Relaxed structures from a DFT study of As on C's site at the coherent twin boundary on (111) in C (Fd-3m)

They can include metastable forms and reference structures, such as a clean host or a free molecule. Learned potentials proposed many of the starting structures, and made any amorphous part.

A guest at one site (AsC431), relaxed in r2SCAN:
432
Lattice="7.5515 -4.3599 0 0 8.7197 0 0 0 37.0507" pbc="T T T"
C 6.292 -2.18 1.495
C 0.001 0 1.494
C 2.517 0 1.497
C 5.033 0 1.494
C 7.551 0 1.495
C 1.258 2.18 1.497
C 3.775 2.18 1.497
C 6.293 2.18 1.495
C 2.517 4.359 1.494
C 5.035 4.36 1.495
C 1.258 6.539 1.495
C 3.775 6.539 1.495
C 5.034 -2.907 2.009
C 1.258 -0.727 2.008
C 3.775 -0.727 2.008
C 6.29 -0.725 2.006
C 0 1.453 2.008
C 2.517 1.453 2.011
C 5.034 1.453 2.008
C 1.258 3.633 2.008
C 3.776 3.633 2.008
C 6.295 3.635 2.006
C 0 5.813 2.009
C 2.517 5.81 2.006
C 5.034 -2.907 3.55
C 7.549 -2.905 3.548
C 3.775 -0.729 3.548
C 6.287 -0.724 3.543
C 5.036 1.455 3.548
C 1.256 3.634 3.548
C 3.778 3.634 3.548
C 6.298 3.636 3.543
C 0 5.813 3.55
C 2.517 5.807 3.543
C 1.259 7.99 3.548
C 2.517 1.453 3.554
C 6.294 -3.632 4.062
C 5.032 -1.453 4.062
C 7.541 -1.447 4.051
C 1.257 0.726 4.063
C 3.777 0.726 4.063
C 6.291 0.728 4.062
C 2.517 2.908 4.063
C 5.045 2.913 4.051
C 1.257 5.084 4.062
C 3.776 5.084 4.062
C 0.002 7.266 4.062
C 2.517 7.254 4.051
C 6.293 -3.629 5.605
C 5.03 -1.455 5.605
C 7.531 -1.442 5.581
C 1.249 0.721 5.606
C 3.784 0.722 5.606
C 6.292 0.731 5.605
C 2.517 2.917 5.606
C 5.054 2.918 5.581
C 1.255 5.084 5.605
C 3.779 5.084 5.605
C 2.517 7.243 5.581
C 0.003 7.264 5.605
C 6.282 -2.177 6.119
C 2.517 -0.044 6.088
C 5.036 -0.001 6.123
C 7.543 0.007 6.119
C 1.221 2.202 6.088
C 3.813 2.202 6.088
C 6.303 2.183 6.119
C 2.517 4.362 6.123
C 5.042 4.367 6.119
C 7.549 4.358 6.123
C 1.256 6.529 6.119
C 3.778 6.529 6.119
C 2.517 -0.209 7.601
C 1.078 2.284 7.601
C 3.956 2.284 7.601
C 6.258 -2.172 7.672
C 5.035 -0.001 7.668
C 7.527 0.026 7.672
C 6.327 2.188 7.672
C 2.517 4.361 7.668
C 5.058 4.386 7.672
C 7.55 4.359 7.668
C 1.248 6.506 7.672
C 3.786 6.506 7.672
C 5.034 -2.907 8.191
C 7.496 -2.892 8.187
C 3.791 -0.782 8.187
C 6.283 -0.721 8.193
As 2.517 1.453 8.211
C 5.089 1.467 8.187
C 6.303 3.639 8.193
C 1.218 3.674 8.187
C 3.815 3.674 8.187
C 0 5.813 8.191
C 2.517 5.802 8.193
C 1.243 7.938 8.187
C 5.034 -2.907 9.766
C 7.544 -2.903 9.771
C 3.776 -0.735 9.771
C 6.289 -0.725 9.765
C 5.041 1.457 9.771
C 1.251 3.637 9.771
C 3.782 3.637 9.771
C 6.296 3.635 9.765
C 0 5.813 9.766
C 2.517 5.809 9.765
C 1.258 7.985 9.771
C 2.517 1.453 9.983
C 6.288 -2.176 10.289
C 2.517 -0.027 10.341
C 5.035 0 10.283
C 7.546 0.002 10.289
C 1.235 2.193 10.341
C 3.799 2.193 10.341
C 6.298 2.183 10.289
C 2.517 4.361 10.283
C 5.04 4.362 10.289
C 7.551 4.359 10.283
C 1.259 6.534 10.289
C 3.775 6.534 10.289
C 6.29 -2.178 11.834
C 0 0 11.831
C 5.034 0 11.831
C 7.548 0.002 11.834
C 6.296 2.182 11.834
C 2.517 4.36 11.831
C 5.037 4.362 11.834
C 1.258 6.536 11.834
C 3.775 6.536 11.834
C 2.517 -0.022 11.864
C 1.24 2.191 11.864
C 3.794 2.191 11.864
C 6.293 -3.632 12.346
C 5.032 -1.454 12.346
C 6.292 0.728 12.346
C 1.257 5.085 12.346
C 3.777 5.085 12.346
C 0.001 7.266 12.346
C 7.542 -1.448 12.362
C 1.253 0.724 12.358
C 3.78 0.724 12.358
C 2.517 2.912 12.358
C 5.043 2.912 12.362
C 2.517 7.256 12.362
C 6.293 -3.633 13.889
C 5.033 -1.453 13.889
C 7.546 -1.45 13.897
C 1.256 0.725 13.894
C 3.778 0.725 13.894
C 6.292 0.727 13.889
C 2.517 2.909 13.894
C 5.04 2.91 13.897
C 1.258 5.086 13.889
C 3.776 5.086 13.889
C 0.001 7.266 13.889
C 2.517 7.26 13.897
C 5.034 -2.907 14.402
C 7.549 -2.906 14.406
C 3.776 -0.729 14.406
C 6.29 -0.725 14.406
C 2.517 1.453 14.404
C 5.036 1.454 14.406
C 1.257 3.634 14.406
C 3.777 3.634 14.406
C 6.295 3.635 14.406
C 0 5.813 14.402
C 2.517 5.81 14.406
C 1.258 7.991 14.406
C 5.034 -2.907 15.943
C 7.55 -2.906 15.945
C 3.776 -0.727 15.945
C 6.291 -0.726 15.945
C 2.517 1.453 15.944
C 5.035 1.453 15.945
C 1.258 3.634 15.945
C 3.776 3.634 15.945
C 6.294 3.634 15.945
C 0 5.813 15.943
C 2.517 5.811 15.945
C 1.258 7.992 15.945
C 6.292 -2.18 16.457
C 0 0 16.458
C 2.517 0 16.457
C 5.034 0 16.458
C 7.551 0 16.457
C 1.258 2.18 16.457
C 3.776 2.18 16.457
C 6.293 2.18 16.457
C 2.517 4.359 16.458
C 5.035 4.36 16.457
C 1.258 6.539 16.457
C 3.775 6.539 16.457
C 3.776 -2.18 17.996
C 6.292 -2.18 17.996
C 0 0 17.997
C 2.517 0 17.996
C 5.034 0 17.997
C 1.258 2.18 17.996
C 3.776 2.18 17.996
C 6.293 2.18 17.996
C -0.001 4.36 17.996
C 2.517 4.359 17.997
C 5.034 4.36 17.996
C 1.258 6.539 17.996
C 6.293 -3.633 18.509
C 2.517 -1.453 18.509
C 5.034 -1.453 18.509
C 1.258 0.727 18.509
C 3.775 0.727 18.509
C 6.293 0.727 18.509
C 0 2.907 18.509
C 2.517 2.906 18.509
C 5.034 2.907 18.509
C 1.258 5.086 18.509
C 3.776 5.086 18.509
C 0 7.266 18.509
C 6.293 -3.633 20.048
C 2.517 -1.453 20.048
C 5.034 -1.453 20.048
C 1.258 0.727 20.048
C 3.775 0.727 20.048
C 6.293 0.727 20.048
C 0 2.907 20.048
C 2.517 2.906 20.048
C 5.034 2.907 20.048
C 1.258 5.086 20.048
C 3.775 5.086 20.048
C 0 7.266 20.048
C 5.034 -2.907 20.561
C 1.258 -0.727 20.561
C 3.775 -0.727 20.561
C 6.293 -0.727 20.561
C 0 1.453 20.561
C 2.517 1.453 20.561
C 5.034 1.453 20.561
C 1.258 3.633 20.561
C 3.775 3.633 20.561
C 6.293 3.633 20.561
C 0 5.813 20.561
C 2.517 5.813 20.561
C 5.034 -2.907 22.101
C 1.258 -0.727 22.1
C 3.775 -0.727 22.1
C 6.293 -0.727 22.1
C 0 1.453 22.1
C 2.517 1.453 22.101
C 5.034 1.453 22.1
C 1.258 3.633 22.1
C 3.775 3.633 22.1
C 6.293 3.633 22.1
C 0 5.813 22.101
C 2.517 5.813 22.1
C 3.775 -2.18 22.613
C 6.293 -2.18 22.613
C 0 0 22.613
C 2.517 0 22.613
C 5.034 0 22.613
C 1.258 2.18 22.613
C 3.775 2.18 22.613
C 6.293 2.18 22.613
C 0 4.36 22.613
C 2.517 4.36 22.613
C 5.034 4.36 22.613
C 1.258 6.54 22.613
C 3.775 -2.18 24.152
C 6.293 -2.18 24.152
C 0 0 24.152
C 2.517 0 24.152
C 5.034 0 24.152
C 1.258 2.18 24.152
C 3.775 2.18 24.152
C 6.293 2.18 24.152
C 0 4.36 24.152
C 2.517 4.36 24.152
C 5.034 4.36 24.152
C 1.258 6.54 24.152
C 6.293 -3.633 24.666
C 2.517 -1.453 24.666
C 5.034 -1.453 24.666
C 1.258 0.727 24.666
C 3.775 0.727 24.666
C 6.293 0.727 24.666
C 0 2.906 24.666
C 2.517 2.907 24.666
C 5.034 2.906 24.666
C 1.258 5.086 24.666
C 3.775 5.086 24.666
C 0 7.266 24.666
C 6.293 -3.633 26.203
C 2.517 -1.453 26.203
C 5.034 -1.453 26.203
C 1.258 0.727 26.203
C 3.775 0.727 26.203
C 6.293 0.727 26.203
C 0 2.907 26.203
C 2.517 2.907 26.203
C 5.034 2.907 26.203
C 1.258 5.086 26.203
C 3.775 5.086 26.203
C 0 7.266 26.203
C 5.034 -2.907 26.72
C 1.258 -0.727 26.72
C 3.775 -0.727 26.72
C 6.293 -0.727 26.72
C 0 1.453 26.72
C 2.517 1.453 26.72
C 5.034 1.453 26.72
C 1.258 3.633 26.72
C 3.775 3.633 26.72
C 6.293 3.633 26.72
C 0 5.813 26.72
C 2.517 5.813 26.72
C 5.034 -2.907 28.283
C 1.258 -0.727 28.283
C 3.775 -0.727 28.283
C 6.293 -0.727 28.283
C 0 1.453 28.283
C 2.517 1.453 28.283
C 5.034 1.453 28.283
C 1.258 3.633 28.283
C 3.775 3.633 28.283
C 6.293 3.633 28.283
C 0 5.813 28.283
C 2.517 5.813 28.283
C 6.293 -3.633 28.8
C 2.517 -1.453 28.8
C 5.034 -1.453 28.8
C 1.258 0.727 28.8
C 3.775 0.727 28.8
C 6.293 0.727 28.8
C 0 2.907 28.8
C 2.517 2.907 28.8
C 5.034 2.907 28.8
C 1.258 5.086 28.8
C 3.775 5.086 28.8
C 0 7.266 28.8
C 6.293 -3.633 30.337
C 2.517 -1.453 30.337
C 5.034 -1.453 30.337
C 1.258 0.727 30.337
C 3.775 0.727 30.337
C 6.293 0.727 30.337
C 0 2.907 30.337
C 2.517 2.907 30.337
C 5.034 2.907 30.337
C 1.258 5.086 30.337
C 3.775 5.086 30.337
C 0 7.266 30.337
C 3.775 -2.18 30.851
C 6.293 -2.18 30.851
C 0 0 30.851
C 2.517 0 30.851
C 5.034 0 30.851
C 1.258 2.18 30.851
C 3.775 2.18 30.851
C 6.293 2.18 30.851
C 0 4.36 30.851
C 2.517 4.36 30.851
C 5.034 4.36 30.851
C 1.258 6.54 30.851
C 3.775 -2.18 32.39
C 6.293 -2.18 32.39
C 0 0 32.39
C 2.517 0 32.39
C 5.034 0 32.39
C 1.258 2.18 32.39
C 3.775 2.18 32.39
C 6.293 2.18 32.39
C 0 4.36 32.39
C 2.517 4.36 32.39
C 5.034 4.36 32.39
C 1.258 6.54 32.39
C 5.034 -2.907 32.902
C 1.258 -0.727 32.902
C 3.775 -0.727 32.902
C 6.293 -0.727 32.903
C 0 1.453 32.902
C 2.517 1.453 32.902
C 5.034 1.453 32.902
C 1.258 3.633 32.902
C 3.775 3.633 32.902
C 6.293 3.633 32.903
C 0 5.813 32.902
C 2.517 5.813 32.903
C 5.034 -2.907 34.442
C 1.258 -0.727 34.442
C 3.775 -0.727 34.442
C 6.293 -0.727 34.442
C 0 1.453 34.442
C 2.517 1.453 34.441
C 5.034 1.453 34.442
C 1.258 3.633 34.442
C 3.775 3.633 34.442
C 6.293 3.633 34.442
C 0 5.813 34.442
C 2.517 5.813 34.442
C 6.293 -3.633 34.955
C 2.517 -1.453 34.955
C 5.034 -1.453 34.955
C 1.258 0.727 34.954
C 3.775 0.727 34.954
C 6.293 0.727 34.955
C 0 2.906 34.955
C 2.517 2.906 34.954
C 5.034 2.906 34.955
C 1.258 5.086 34.955
C 3.776 5.086 34.955
C 0 7.266 34.955
C 6.293 -3.633 36.494
C 2.517 -1.453 36.494
C 5.034 -1.453 36.494
C 1.259 0.727 36.494
C 3.775 0.727 36.494
C 6.293 0.727 36.494
C 0 2.906 36.494
C 2.517 2.906 36.494
C 5.034 2.906 36.494
C 1.258 5.086 36.494
C 3.776 5.086 36.494
C 0 7.266 36.494
C 3.776 -2.18 37.007
C 6.292 -2.18 37.007
C 0 0 37.006
C 2.517 0 37.007
C 5.033 0 37.006
C 1.259 2.18 37.007
C 3.775 2.18 37.007
C 6.293 2.18 37.007
C 0 4.36 37.007
C 2.517 4.359 37.006
C 5.034 4.36 37.007
C 1.258 6.54 37.007

A guest at one site (AsC431), relaxed in r2SCAN:
432
Lattice="7.5515 -4.3599 0 0 8.7197 0 0 0 37.0507" pbc="T T T"
C 3.774 -2.179 1.492
C 6.292 -2.179 1.493
C 0 0 1.495
C 2.519 0.001 1.493
C 5.034 0 1.496
C 1.26 2.181 1.493
C 3.778 2.181 1.492
C 6.293 2.178 1.493
C 0 4.357 1.492
C 2.517 4.36 1.496
C 5.033 4.361 1.493
C 1.259 6.538 1.493
C 5.029 -2.904 2.002
C 1.261 -0.728 2.005
C 3.776 -0.726 2.009
C 6.293 -0.727 2.009
C 0 1.456 2.005
C 2.522 1.456 2.002
C 5.035 1.453 2.009
C 1.259 3.633 2.009
C 3.776 3.634 2.009
C 6.291 3.632 2.005
C 0 5.807 2.002
C 2.517 5.813 2.009
C 5.026 -2.902 3.537
C 1.264 -0.73 3.542
C 0 1.459 3.542
C 2.526 1.458 3.537
C 6.288 3.63 3.542
C 0 5.803 3.537
C 3.777 -0.726 3.552
C 6.292 -0.726 3.552
C 5.035 1.452 3.552
C 1.26 3.633 3.552
C 3.775 3.634 3.552
C 2.517 5.812 3.552
C 6.275 -3.623 4.037
C 1.277 0.737 4.037
C 0 7.246 4.037
C 2.52 -1.455 4.065
C 5.033 -1.452 4.065
C 3.777 0.727 4.065
C 6.292 0.725 4.065
C 0 2.91 4.065
C 2.518 2.908 4.065
C 5.032 2.905 4.065
C 1.259 5.085 4.065
C 3.774 5.087 4.065
C 6.272 -3.621 5.563
C 2.524 -1.457 5.612
C 5.034 -1.451 5.612
C 1.28 0.739 5.563
C 3.778 0.726 5.612
C 6.292 0.726 5.612
C 0 2.914 5.612
C 2.517 2.908 5.612
C 5.028 2.903 5.612
C 1.26 5.085 5.612
C 3.774 5.086 5.612
C 0 7.242 5.563
C 0 0 5.915
C 3.782 -2.183 6.131
C 6.295 -2.169 6.125
C 2.526 -0.007 6.125
C 5.034 0 6.129
C 1.257 2.19 6.125
C 3.77 2.176 6.131
C 6.283 2.176 6.125
C 0 4.367 6.131
C 2.517 4.36 6.129
C 5.026 4.353 6.125
C 1.269 6.536 6.125
C 3.785 -2.185 7.681
C 6.275 -2.124 7.687
As 0 0 7.685
C 2.574 -0.012 7.687
C 5.034 0 7.679
C 6.254 2.137 7.687
C 1.276 2.235 7.687
C 3.766 2.174 7.681
C 4.978 4.347 7.687
C 0 4.371 7.681
C 2.517 4.36 7.679
C 1.298 6.497 7.687
C 5.034 -2.906 8.21
C 3.812 -0.732 8.201
C 6.28 -0.693 8.201
C 5.012 1.425 8.201
C 2.518 1.454 8.21
C 3.74 3.628 8.201
C 1.272 3.667 8.201
C 0 5.812 8.21
C 2.54 5.785 8.201
C 1.447 -0.836 8.278
C 0 1.671 8.278
C 6.104 3.524 8.278
C 5.036 -2.908 9.778
C 1.302 -0.752 9.808
C 3.788 -0.73 9.775
C 6.29 -0.715 9.775
C 5.026 1.444 9.775
C 0 1.503 9.808
C 2.515 1.452 9.778
C 1.262 3.645 9.775
C 3.764 3.63 9.775
C 6.25 3.608 9.808
C 0 5.815 9.778
C 2.526 5.804 9.775
C 3.78 -2.182 10.293
C 6.287 -2.165 10.308
C 0 0 10.283
C 2.533 -0.002 10.308
C 5.034 0 10.297
C 1.265 2.195 10.308
C 3.772 2.178 10.293
C 6.283 2.167 10.308
C 0 4.364 10.293
C 2.517 4.36 10.297
C 5.018 4.358 10.308
C 1.269 6.527 10.308
C 3.777 -2.18 11.837
C 6.289 -2.174 11.842
C 0 0 11.829
C 2.524 0.001 11.842
C 5.034 0 11.839
C 1.263 2.186 11.842
C 3.775 2.179 11.837
C 6.29 2.173 11.842
C 0 4.361 11.837
C 2.517 4.36 11.839
C 5.027 4.361 11.842
C 1.261 6.533 11.842
C 6.291 -3.632 12.347
C 1.261 0.728 12.347
C 0 7.264 12.347
C 2.519 -1.454 12.352
C 5.033 -1.452 12.354
C 3.778 0.728 12.354
C 6.293 0.724 12.354
C 0 2.909 12.352
C 2.519 2.908 12.354
C 5.032 2.905 12.352
C 1.259 5.084 12.354
C 3.774 5.087 12.354
C 6.293 -3.633 13.888
C 2.518 -1.454 13.891
C 5.033 -1.453 13.892
C 1.259 0.727 13.888
C 3.777 0.727 13.892
C 6.293 0.725 13.892
C 0 2.907 13.891
C 2.518 2.907 13.892
C 5.034 2.906 13.891
C 1.259 5.085 13.892
C 3.775 5.087 13.892
C 0 7.267 13.888
C 5.034 -2.906 14.403
C 1.259 -0.727 14.402
C 3.776 -0.726 14.405
C 6.293 -0.727 14.405
C 0 1.453 14.402
C 2.518 1.453 14.403
C 5.035 1.453 14.405
C 1.259 3.633 14.405
C 3.776 3.634 14.405
C 6.293 3.633 14.402
C 0 5.813 14.403
C 2.517 5.813 14.405
C 5.035 -2.907 15.942
C 1.259 -0.727 15.942
C 3.776 -0.726 15.943
C 6.293 -0.727 15.943
C 0 1.453 15.942
C 2.517 1.453 15.942
C 5.035 1.453 15.943
C 1.259 3.633 15.943
C 3.776 3.633 15.943
C 6.293 3.633 15.942
C 0 5.813 15.942
C 2.517 5.813 15.943
C 3.776 -2.18 16.456
C 6.293 -2.18 16.455
C 0 0 16.455
C 2.517 0 16.455
C 5.034 0 16.456
C 1.259 2.18 16.455
C 3.776 2.18 16.456
C 6.293 2.18 16.455
C 0 4.36 16.456
C 2.517 4.36 16.456
C 5.035 4.36 16.455
C 1.259 6.54 16.455
C 3.776 -2.18 17.995
C 6.293 -2.18 17.995
C 0 0 17.994
C 2.517 0 17.995
C 5.034 0 17.995
C 1.259 2.18 17.995
C 3.776 2.18 17.995
C 6.293 2.18 17.995
C 0 4.36 17.995
C 2.517 4.36 17.995
C 5.035 4.36 17.995
C 1.259 6.54 17.995
C 6.293 -3.633 18.507
C 2.517 -1.453 18.507
C 5.035 -1.453 18.508
C 1.259 0.727 18.507
C 3.776 0.727 18.508
C 6.293 0.727 18.508
C 0 2.907 18.507
C 2.517 2.907 18.508
C 5.035 2.907 18.507
C 1.259 5.087 18.508
C 3.776 5.087 18.508
C 0 7.267 18.507
C 6.293 -3.633 20.047
C 2.517 -1.453 20.047
C 5.035 -1.453 20.047
C 1.259 0.727 20.047
C 3.776 0.727 20.047
C 6.293 0.727 20.047
C 0 2.907 20.047
C 2.517 2.907 20.047
C 5.034 2.907 20.047
C 1.259 5.087 20.047
C 3.776 5.087 20.047
C 0 7.267 20.047
C 5.035 -2.907 20.56
C 1.259 -0.727 20.56
C 3.776 -0.727 20.56
C 6.293 -0.727 20.56
C 0 1.453 20.56
C 2.517 1.453 20.56
C 5.034 1.453 20.56
C 1.259 3.633 20.56
C 3.776 3.633 20.56
C 6.293 3.633 20.56
C 0 5.813 20.56
C 2.517 5.813 20.56
C 5.034 -2.907 22.099
C 1.259 -0.727 22.099
C 3.776 -0.727 22.099
C 6.293 -0.727 22.099
C 0 1.453 22.099
C 2.517 1.453 22.099
C 5.034 1.453 22.099
C 1.259 3.633 22.099
C 3.776 3.633 22.099
C 6.293 3.633 22.099
C 0 5.813 22.099
C 2.517 5.813 22.099
C 3.776 -2.18 22.612
C 6.293 -2.18 22.612
C 0 0 22.612
C 2.517 0 22.612
C 5.034 0 22.612
C 1.259 2.18 22.612
C 3.776 2.18 22.612
C 6.293 2.18 22.612
C 0 4.36 22.612
C 2.517 4.36 22.612
C 5.034 4.36 22.612
C 1.259 6.54 22.612
C 3.776 -2.18 24.151
C 6.293 -2.18 24.151
C 0 0 24.151
C 2.517 0 24.151
C 5.034 0 24.151
C 1.259 2.18 24.151
C 3.776 2.18 24.151
C 6.293 2.18 24.151
C 0 4.36 24.151
C 2.517 4.36 24.151
C 5.034 4.36 24.151
C 1.259 6.54 24.151
C 6.293 -3.633 24.664
C 2.517 -1.453 24.664
C 5.034 -1.453 24.664
C 1.259 0.727 24.664
C 3.776 0.727 24.664
C 6.293 0.727 24.664
C 0 2.907 24.664
C 2.517 2.907 24.664
C 5.034 2.907 24.664
C 1.259 5.087 24.664
C 3.776 5.087 24.664
C 0 7.266 24.664
C 6.293 -3.633 26.202
C 2.517 -1.453 26.202
C 5.034 -1.453 26.202
C 1.259 0.727 26.202
C 3.776 0.727 26.202
C 6.293 0.727 26.202
C 0 2.907 26.202
C 2.517 2.907 26.202
C 5.034 2.907 26.202
C 1.259 5.087 26.202
C 3.776 5.087 26.202
C 0 7.266 26.202
C 5.034 -2.907 26.718
C 1.259 -0.727 26.718
C 3.776 -0.727 26.718
C 6.293 -0.727 26.718
C 0 1.453 26.718
C 2.517 1.453 26.718
C 5.034 1.453 26.718
C 1.259 3.633 26.718
C 3.776 3.633 26.718
C 6.293 3.633 26.718
C 0 5.813 26.718
C 2.517 5.813 26.718
C 5.034 -2.907 28.281
C 1.259 -0.727 28.281
C 3.776 -0.727 28.281
C 6.293 -0.727 28.281
C 0 1.453 28.281
C 2.517 1.453 28.281
C 5.034 1.453 28.281
C 1.259 3.633 28.281
C 3.776 3.633 28.281
C 6.293 3.633 28.281
C 0 5.813 28.281
C 2.517 5.813 28.281
C 6.293 -3.633 28.798
C 2.517 -1.453 28.798
C 5.034 -1.453 28.798
C 1.259 0.727 28.798
C 3.776 0.727 28.798
C 6.293 0.727 28.798
C 0 2.907 28.798
C 2.517 2.907 28.798
C 5.034 2.907 28.798
C 1.259 5.087 28.798
C 3.776 5.087 28.798
C 0 7.266 28.798
C 6.293 -3.633 30.336
C 2.517 -1.453 30.336
C 5.034 -1.453 30.336
C 1.259 0.727 30.336
C 3.776 0.727 30.336
C 6.293 0.727 30.336
C 0 2.907 30.336
C 2.517 2.907 30.336
C 5.034 2.907 30.336
C 1.259 5.087 30.336
C 3.776 5.087 30.336
C 0 7.266 30.336
C 3.776 -2.18 30.849
C 6.293 -2.18 30.849
C 0 0 30.849
C 2.517 0 30.849
C 5.034 0 30.849
C 1.259 2.18 30.849
C 3.776 2.18 30.849
C 6.293 2.18 30.849
C 0 4.36 30.849
C 2.517 4.36 30.849
C 5.034 4.36 30.849
C 1.259 6.54 30.849
C 3.776 -2.18 32.388
C 6.293 -2.18 32.388
C 0 0 32.388
C 2.517 0 32.388
C 5.034 0 32.388
C 1.259 2.18 32.388
C 3.776 2.18 32.388
C 6.293 2.18 32.388
C 0 4.36 32.388
C 2.517 4.36 32.388
C 5.034 4.36 32.388
C 1.259 6.54 32.388
C 5.034 -2.907 32.901
C 1.259 -0.727 32.901
C 3.776 -0.727 32.901
C 6.293 -0.727 32.901
C 0 1.453 32.901
C 2.517 1.453 32.901
C 5.035 1.453 32.901
C 1.259 3.633 32.901
C 3.776 3.633 32.901
C 6.293 3.633 32.901
C 0 5.813 32.901
C 2.517 5.813 32.901
C 5.034 -2.906 34.44
C 1.259 -0.727 34.44
C 3.776 -0.726 34.44
C 6.293 -0.727 34.44
C 0 1.453 34.44
C 2.517 1.453 34.44
C 5.035 1.453 34.44
C 1.259 3.633 34.44
C 3.776 3.633 34.44
C 6.293 3.633 34.44
C 0 5.813 34.44
C 2.517 5.813 34.44
C 6.293 -3.633 34.953
C 2.517 -1.453 34.952
C 5.034 -1.453 34.953
C 1.259 0.727 34.953
C 3.776 0.727 34.953
C 6.293 0.726 34.953
C 0 2.906 34.952
C 2.518 2.907 34.953
C 5.035 2.907 34.952
C 1.259 5.086 34.953
C 3.776 5.087 34.953
C 0 7.266 34.953
C 6.293 -3.633 36.493
C 2.517 -1.453 36.491
C 5.034 -1.453 36.492
C 1.259 0.727 36.493
C 3.776 0.727 36.492
C 6.293 0.726 36.492
C 0 2.906 36.491
C 2.518 2.907 36.492
C 5.035 2.907 36.491
C 1.259 5.086 36.492
C 3.775 5.087 36.492
C 0 7.266 36.493
C 3.774 -2.179 37.004
C 6.293 -2.179 37.004
C 0 0 37.006
C 2.518 0 37.004
C 5.034 0 37.006
C 1.259 2.181 37.004
C 3.777 2.181 37.004
C 6.293 2.179 37.004
C 0 4.358 37.004
C 2.517 4.36 37.006
C 5.034 4.36 37.004
C 1.259 6.539 37.004
